Relaxed structures from a DFT study of Ni-Si divacancy in Ni3Si (Pm-3m)

They can include metastable forms and reference structures, such as a clean host or a free molecule. Learned potentials proposed many of the starting structures, and made any amorphous part.

A periodic cell (Ni95Si31), relaxed in r2SCAN:
126
Lattice="6.9283 6.9283 6.9283 6.9283 -6.9283 -6.9283 -6.9283 6.9283 -6.9283" pbc="T T T"
Si 0.016 -0.008 -13.797
Ni 0.009 1.721 -12.125
Si 3.456 -3.45 -10.398
Ni 1.798 -1.73 -10.419
Si 3.419 0.004 -10.389
Ni -1.727 1.729 -10.394
Ni 1.734 1.729 -10.394
Si 0.002 3.409 -10.393
Si 3.453 3.452 -10.392
Ni 3.467 -1.737 -8.651
Ni 1.734 -0.001 -8.665
Ni 0.001 1.731 -8.662
Ni 3.467 1.74 -8.654
Ni -1.737 3.467 -8.652
Ni 1.734 3.467 -8.654
Ni -0.005 5.188 -8.663
Si 0.002 0 -6.984
Ni 5.195 -5.195 -6.929
Si 3.465 -3.466 -6.93
Si 6.929 -3.479 -6.916
Ni 5.204 -1.73 -6.928
Si 3.453 0.001 -6.941
Ni -1.736 1.741 -6.927
Ni 1.734 1.739 -6.926
Ni 5.204 1.731 -6.927
Si -3.463 3.467 -6.926
Si -0.012 3.46 -6.934
Si 3.465 3.467 -6.926
Si 6.942 3.485 -6.909
Ni -5.138 5.19 -6.912
Ni -1.785 5.2 -6.91
Ni 1.718 5.2 -6.925
Ni 5.202 5.193 -6.925
Si -3.472 6.923 -6.915
Si -0.014 6.921 -6.922
Si 3.476 6.926 -6.915
Ni 5.194 -3.468 -5.201
Ni 3.466 -1.732 -5.195
Ni 6.929 -1.739 -5.193
Ni 1.735 0.001 -5.205
Ni 5.196 0.001 -5.193
Ni 8.657 -0.001 -5.193
Ni -0.005 1.73 -5.206
Ni 3.464 1.736 -5.193
Ni 6.934 1.741 -5.194
Ni -1.784 3.483 -5.193
Ni 1.718 3.468 -5.193
Ni 5.202 3.468 -5.2
Ni -0.037 5.201 -5.193
Ni 3.462 5.19 -5.203
Ni 6.966 5.199 -5.194
Ni -5.13 6.903 -5.195
Ni -1.799 6.909 -5.193
Ni 1.731 6.925 -5.194
Ni 5.204 6.925 -5.194
Ni -0.006 8.653 -5.194
Ni 1.729 -1.728 -3.466
Ni 5.2 -1.742 -3.466
Ni 8.663 -1.74 -3.465
Si 0.001 0 -3.465
Si 3.465 0.001 -3.465
Si 6.929 0 -3.465
Ni -1.727 1.731 -3.467
Ni 1.725 1.729 -3.466
Ni 5.203 1.741 -3.467
Ni 8.659 1.745 -3.467
Si -0.014 3.471 -3.472
Si 3.476 3.478 -3.467
Si 6.944 3.525 -3.473
Ni -1.799 5.2 -3.484
Ni 1.731 5.199 -3.469
Ni 5.204 5.199 -3.469
Si -0.013 6.922 -3.472
Si 3.516 6.927 -3.467
Ni -1.739 8.655 -3.466
Ni 1.736 8.656 -3.466
Si 3.476 10.379 -3.465
Ni 3.465 -1.728 -1.738
Ni 10.393 -1.728 -1.729
Ni 1.73 -0.002 -1.721
Ni 5.201 -0.001 -1.734
Ni 8.654 -0.001 -1.736
Ni 12.131 -0.002 -1.724
Ni 0.001 1.728 -1.724
Ni 3.465 1.729 -1.737
Ni 6.929 1.741 -1.737
Ni 10.393 1.728 -1.736
Ni -1.727 3.464 -1.74
Ni 1.725 3.465 -1.738
Ni 5.195 3.464 -1.732
Ni 8.667 3.465 -1.733
Ni -0.006 5.199 -1.74
Ni 3.462 5.192 -1.733
Ni 6.937 5.197 -1.744
Ni -1.739 6.928 -1.738
Ni 1.736 6.927 -1.737
Ni 5.201 6.928 -1.736
Ni 0 8.657 -1.736
Ni 3.462 8.665 -1.729
Ni -1.724 10.395 -1.735
Ni 1.729 10.394 -1.733
Ni 0.006 12.128 -1.724
Ni 1.739 1.732 -0.001
Ni 5.201 1.725 -0.001
Ni 8.654 1.727 0
Si 3.465 3.464 -0.003
Si 6.929 3.477 -0.016
Ni 1.729 5.2 -0.003
Ni 5.194 5.192 -0.004
Ni 8.663 5.191 0.001
Si 0.001 6.928 -0.001
Si 3.476 6.929 -0.015
Ni 1.729 8.66 0
Ni 3.467 1.742 1.726
Ni 10.391 1.732 1.727
Ni 1.735 3.466 1.726
Ni 5.204 3.465 1.734
Ni 8.658 3.462 1.734
Ni 3.466 5.199 1.731
Ni 6.929 5.2 1.724
Ni 5.2 6.927 1.721
Ni 3.465 8.655 1.735
Ni 1.791 10.41 1.725
Si 6.929 3.465 3.463
Ni 5.196 5.2 3.464
Si 3.465 6.928 3.464

A periodic cell (Ni95Si31), relaxed in r2SCAN:
126
Lattice="6.9283 6.9283 6.9283 6.9283 -6.9283 -6.9283 -6.9283 6.9283 -6.9283" pbc="T T T"
Ni 1.795 -1.728 -10.414
Si 0.012 -0.007 -10.4
Si 3.465 0.007 -10.386
Ni -1.72 1.726 -10.397
Ni 1.731 1.732 -10.395
Si -0.015 3.464 -10.382
Si -3.464 3.463 -10.342
Ni 3.465 -1.733 -8.66
Ni 1.731 -0.002 -8.662
Ni -0.002 1.731 -8.662
Ni 3.465 1.737 -8.657
Ni -1.744 3.465 -8.653
Ni 1.723 3.464 -8.658
Ni 3.465 5.193 -8.649
Ni 5.194 -5.192 -6.929
Ni 5.198 -1.736 -6.929
Si 3.465 0.001 -6.929
Ni 1.723 1.736 -6.929
Ni 5.206 1.735 -6.929
Si -0.068 3.471 -6.923
Si 3.465 3.468 -6.926
Ni -5.168 5.208 -6.915
Ni -1.76 5.208 -6.915
Ni 1.71 5.192 -6.926
Ni 5.219 5.192 -6.926
Si -6.903 6.911 -6.922
Si -3.464 6.87 -6.923
Si -0.024 6.911 -6.922
Si 3.465 6.927 -6.928
Ni 6.935 -5.2 -5.204
Ni 5.193 -3.466 -5.191
Ni 3.465 -1.734 -5.193
Ni 6.929 -1.735 -5.2
Ni 1.738 0.003 -5.202
Ni 5.191 0.003 -5.201
Ni 8.659 -0.004 -5.194
Ni -0.007 1.724 -5.199
Ni 3.465 1.745 -5.201
Ni 6.936 1.724 -5.199
Ni -1.76 3.478 -5.185
Ni 1.71 3.468 -5.202
Ni 5.219 3.468 -5.202
Ni -0.029 5.211 -5.183
Ni 3.465 5.187 -5.206
Ni 6.958 5.211 -5.183
Ni -5.133 6.908 -5.193
Ni -1.795 6.908 -5.193
Ni 1.733 6.925 -5.202
Ni 5.196 6.925 -5.202
Ni 3.465 8.66 -5.188
Ni 1.731 -1.729 -3.47
Ni 5.199 -1.729 -3.47
Ni 8.666 -1.736 -3.463
Si 0 0 -3.466
Si 3.465 -0.006 -3.459
Si 6.929 0 -3.466
Ni 1.73 1.74 -3.468
Ni 5.199 1.741 -3.468
Ni 8.656 1.723 -3.464
Si -3.464 3.471 -3.523
Si -0.024 3.471 -3.483
Si 3.465 3.465 -3.467
Si 6.953 3.471 -3.483
Ni -1.794 5.201 -3.486
Ni 1.733 5.191 -3.469
Ni 5.196 5.191 -3.469
Si -0.011 6.922 -3.472
Si 3.465 6.938 -3.456
Ni -1.73 8.66 -3.467
Ni 1.721 8.654 -3.469
Si 0.016 10.392 -3.454
Ni 3.465 -1.727 -1.732
Ni 6.921 -1.733 -1.741
Ni 1.727 0.002 -1.742
Ni 5.202 0.002 -1.742
Ni 8.658 -0.003 -1.725
Ni 12.128 -0.003 -1.725
Ni 0 1.738 -1.728
Ni 3.465 1.722 -1.733
Ni 6.929 1.738 -1.728
Ni 10.393 1.732 -1.743
Ni -1.738 3.465 -1.748
Ni 1.735 3.465 -1.729
Ni 5.194 3.465 -1.729
Ni 8.667 3.465 -1.748
Ni -0.006 5.19 -1.737
Ni 3.465 5.206 -1.733
Ni 6.935 5.19 -1.737
Ni -1.73 6.927 -1.734
Ni 1.721 6.924 -1.739
Ni 5.208 6.924 -1.739
Ni 0.002 8.659 -1.734
Ni 3.465 8.653 -1.74
Ni -1.722 10.392 -1.73
Ni 1.745 10.394 -1.725
Ni 1.739 1.717 0
Ni 5.19 1.717 0
Ni 8.663 1.736 -0.001
Si 0 3.463 -0.002
Si 3.465 3.463 -0.003
Si 6.929 3.463 -0.002
Si 10.393 3.462 -0.002
Ni 1.736 5.203 -0.003
Ni 5.193 5.203 -0.003
Ni 8.659 5.193 -0.001
Si 0.016 6.94 -0.001
Si 6.913 6.94 -0.002
Si 3.465 6.979 -0.002
Ni 1.745 8.668 0
Ni 5.184 8.668 0
Si 0.068 10.399 0.006
Ni 3.465 1.734 1.73
Ni 6.922 1.728 1.725
Ni 1.731 3.464 1.727
Ni 5.198 3.464 1.727
Ni 8.664 3.462 1.738
Ni 3.465 5.2 1.729
Ni 6.929 5.193 1.728
Ni 5.199 6.924 1.734
Ni 3.465 8.662 1.736
Ni 1.761 10.407 1.743
Si 3.465 3.464 3.464
Ni 5.191 5.192 3.466
Si 3.465 6.935 3.457
Ni 5.202 8.652 3.465
Ni 6.936 5.195 5.188

A periodic cell (Ni95Si31), relaxed in r2SCAN:
126
Lattice="6.9283 6.9283 6.9283 6.9283 -6.9283 -6.9283 -6.9283 6.9283 -6.9283" pbc="T T T"
Ni 0.025 1.691 -12.125
Ni 1.839 -1.75 -10.402
Si 0.034 -0.021 -10.399
Ni -1.718 1.722 -10.403
Ni 1.741 1.726 -10.397
Si -0.012 3.468 -10.382
Si 3.465 0.031 -10.309
Ni 5.177 -3.469 -8.658
Ni 1.724 -0.001 -8.655
Ni 0.002 1.738 -8.673
Ni -1.751 3.459 -8.664
Ni 1.728 3.468 -8.664
Ni 3.465 -1.726 -8.611
Ni 3.465 1.744 -8.641
Ni -0.017 5.187 -8.645
Ni 5.21 -5.206 -6.919
Ni 5.214 -1.729 -6.918
Si 3.465 -0.003 -6.926
Ni 1.723 1.741 -6.929
Ni 5.207 1.741 -6.929
Si -0.075 3.465 -6.924
Si 3.465 3.477 -6.92
Ni -5.09 5.179 -6.92
Ni -1.837 5.178 -6.92
Ni 1.716 5.186 -6.922
Ni 5.214 5.186 -6.922
Si -6.894 6.908 -6.924
Si -0.032 6.908 -6.924
Ni 5.218 -3.474 -5.197
Ni 8.638 -3.455 -5.197
Ni 3.465 -1.76 -5.197
Ni 6.933 -1.717 -5.197
Ni 1.761 0.005 -5.197
Ni 5.169 0.005 -5.197
Ni 0.001 1.7 -5.197
Ni 6.929 1.7 -5.197
Ni 3.465 1.77 -5.197
Ni -1.727 3.431 -5.197
Ni 8.658 3.431 -5.197
Ni 1.68 3.468 -5.197
Ni 5.25 3.468 -5.197
Si -3.463 4.89 -5.197
Ni -0.041 5.237 -5.197
Ni 3.465 5.17 -5.197
Ni 6.971 5.238 -5.198
Ni -5.054 6.895 -5.197
Ni -1.873 6.894 -5.197
Ni 1.746 6.919 -5.197
Ni 5.184 6.919 -5.197
Ni -0.023 8.619 -5.197
Si 10.393 -3.448 -3.461
Ni 5.214 -1.729 -3.477
Ni 8.663 -1.723 -3.457
Si 3.465 -0.003 -3.469
Si 6.946 0.013 -3.466
Ni 1.724 1.741 -3.465
Ni 5.207 1.741 -3.465
Ni 8.664 1.726 -3.453
Si -0.075 3.465 -3.471
Si 3.465 3.477 -3.475
Si 7.005 3.465 -3.471
Ni -1.837 5.179 -3.474
Ni 1.716 5.186 -3.473
Ni 5.214 5.186 -3.473
Si -0.032 6.907 -3.471
Si 3.465 6.934 -3.459
Ni -1.739 8.654 -3.469
Ni 1.72 8.651 -3.475
Si 0.014 10.396 -3.454
Si 3.465 10.38 -3.432
Ni 3.465 -1.726 -1.784
Ni 3.465 1.744 -1.753
Ni 1.714 6.921 -1.751
Ni 5.216 6.921 -1.751
Ni 10.393 -1.721 -1.723
Ni 1.724 -0.001 -1.739
Ni 5.207 -0.001 -1.739
Ni 8.643 -0.008 -1.715
Ni 0.002 1.738 -1.722
Ni 6.928 1.738 -1.722
Ni 10.393 1.713 -1.723
Ni 1.728 3.468 -1.731
Ni 5.202 3.468 -1.731
Ni 8.682 3.459 -1.73
Ni -0.017 5.187 -1.749
Ni 3.465 5.207 -1.743
Ni 6.947 5.187 -1.749
Ni -1.722 6.927 -1.727
Ni 3.465 8.642 -1.743
Ni 0 8.666 -1.745
Ni -1.726 10.396 -1.735
Ni 1.753 10.387 -1.736
Ni 0.019 12.115 -1.717
Si 3.465 0.031 -0.086
Si 10.393 0.006 -0.007
Ni 1.741 1.726 0.003
Ni 5.189 1.725 0.003
Ni 8.648 1.723 0.009
Si -0.012 3.468 -0.012
Si 3.465 3.48 -0.005
Si 6.942 3.468 -0.012
Si 10.393 3.452 -0.034
Ni 1.735 5.205 -0.009
Ni 5.195 5.205 -0.009
Ni 8.645 5.2 0.01
Si 0.018 6.942 0
Si 6.912 6.942 -0.001
Si 3.465 6.992 0.008
Ni 1.735 8.654 -0.013
Ni 5.195 8.654 -0.013
Si 0.077 10.393 0.004
Ni 10.393 1.742 1.731
Ni 3.465 1.786 1.731
Ni 5.22 3.473 1.731
Ni 8.64 3.454 1.731
Ni 3.465 5.196 1.731
Ni 6.925 5.211 1.731
Ni 1.743 6.927 1.731
Ni 5.187 6.927 1.731
Ni 3.465 8.684 1.731
Ni 5.195 5.206 3.471
Ni 8.645 5.2 3.451
Si 6.912 6.942 3.462
Si 3.465 6.992 3.454
Ni 5.194 8.654 3.475
Ni 5.216 6.921 5.213
